Relaxed surfaces of WPt2 (Immm)

Miller indices refer to the conventional cell with roughly a = 2.8 Å, b = 3.9 Å, c = 8.3 Å. A slab's termination, or an adsorbate's site, needn't be the most stable one. Unless it was free, the lattice is the bulk crystal's, which may come from another functional.

A (110) slab (14 Pt and 7 W atoms), relaxed in r2SCAN:
21
Lattice="4.8014 0 0 -2.3726 4.1742 0 0 0 28.3614" pbc="T T F"
Pt 2.351 1.306 7.364
Pt -0.026 2.689 7.364
W 2.416 4.151 7.481
W 0.779 1.338 9.557
Pt 3.164 2.752 9.655
Pt 0.829 4.111 9.655
Pt 4.026 1.361 11.911
W 1.607 2.762 11.919
Pt -0.807 4.173 11.911
Pt 2.358 1.36 14.181
Pt 0.017 2.722 14.181
W 2.402 4.128 14.181
W 0.768 1.32 16.443
Pt 3.15 2.721 16.45
Pt 0.809 4.083 16.45
Pt 4.013 1.33 18.707
Pt -0.827 4.146 18.707
W 1.596 2.744 18.804
W 2.388 4.105 20.88
Pt 2.401 1.393 20.998
Pt 0.024 2.776 20.998

A (001) slab (8 Pt and 4 W atoms), relaxed in r2SCAN:
12
Lattice="2.7728 0 0 0 3.9541 0 0 0 29.8983" pbc="T T F"
Pt 0 0 7.433
W 1.386 1.977 8.715
Pt 0 0 10.12
Pt 1.386 1.977 11.518
W 0 0 12.862
Pt 1.386 1.977 14.225
Pt 0 0 15.673
W 1.386 1.977 17.036
Pt 0 0 18.38
Pt 1.386 1.977 19.778
W 0 0 21.184
Pt 1.386 1.977 22.465

A (013) slab (14 Pt and 7 W atoms), relaxed in r2SCAN:
21
Lattice="2.7728 0 0 1.3864 7.2389 0 0 0 28.3892" pbc="T T F"
Pt 1.385 4.16 7.34
Pt 2.773 1.65 7.407
W 2.772 6.494 7.542
W 1.387 2.486 9.602
Pt 2.774 0.1 9.687
Pt 2.773 4.875 9.68
Pt 2.773 3.319 11.887
W 1.387 5.716 11.922
Pt 1.387 0.887 11.969
W 2.773 1.721 14.195
Pt 1.387 4.118 14.207
Pt 2.773 6.563 14.182
Pt 1.386 2.555 16.42
Pt 2.772 0.123 16.503
W 2.773 4.965 16.467
Pt 2.772 3.342 18.702
Pt 1.386 5.806 18.709
W 1.386 0.956 18.787
W 1.387 4.188 20.847
Pt 2.773 1.792 20.982
Pt 2.774 6.521 21.049

A (015) slab (20 Pt and 10 W atoms), relaxed in r2SCAN:
30
Lattice="2.7728 0 0 1.3864 10.7211 0 0 0 29.4819" pbc="T T F"
Pt 1.386 9.609 7.446
W 2.773 7.334 8.025
Pt 1.386 5.007 8.279
Pt 2.773 2.574 8.871
W 1.386 0.239 9.371
Pt 1.386 8.601 9.954
Pt 2.773 6.184 10.434
W 1.386 3.835 10.853
Pt 2.773 1.516 11.404
Pt 2.773 9.881 11.984
W 1.386 7.502 12.442
Pt 2.773 5.15 12.918
Pt 1.386 2.785 13.487
W 2.773 0.443 13.978
Pt 2.773 8.812 14.467
Pt 1.386 6.421 15.015
W 2.773 4.069 15.504
Pt 1.386 1.726 15.995
Pt 1.386 10.083 16.564
W 2.773 7.731 17.04
Pt 1.386 5.352 17.498
Pt 2.773 2.996 18.077
W 1.386 0.677 18.629
Pt 1.386 9.049 19.048
Pt 2.773 6.632 19.528
W 1.386 4.273 20.111
Pt 2.773 1.937 20.611
Pt 2.773 10.226 21.203
W 1.386 7.898 21.456
Pt 2.773 5.624 22.035
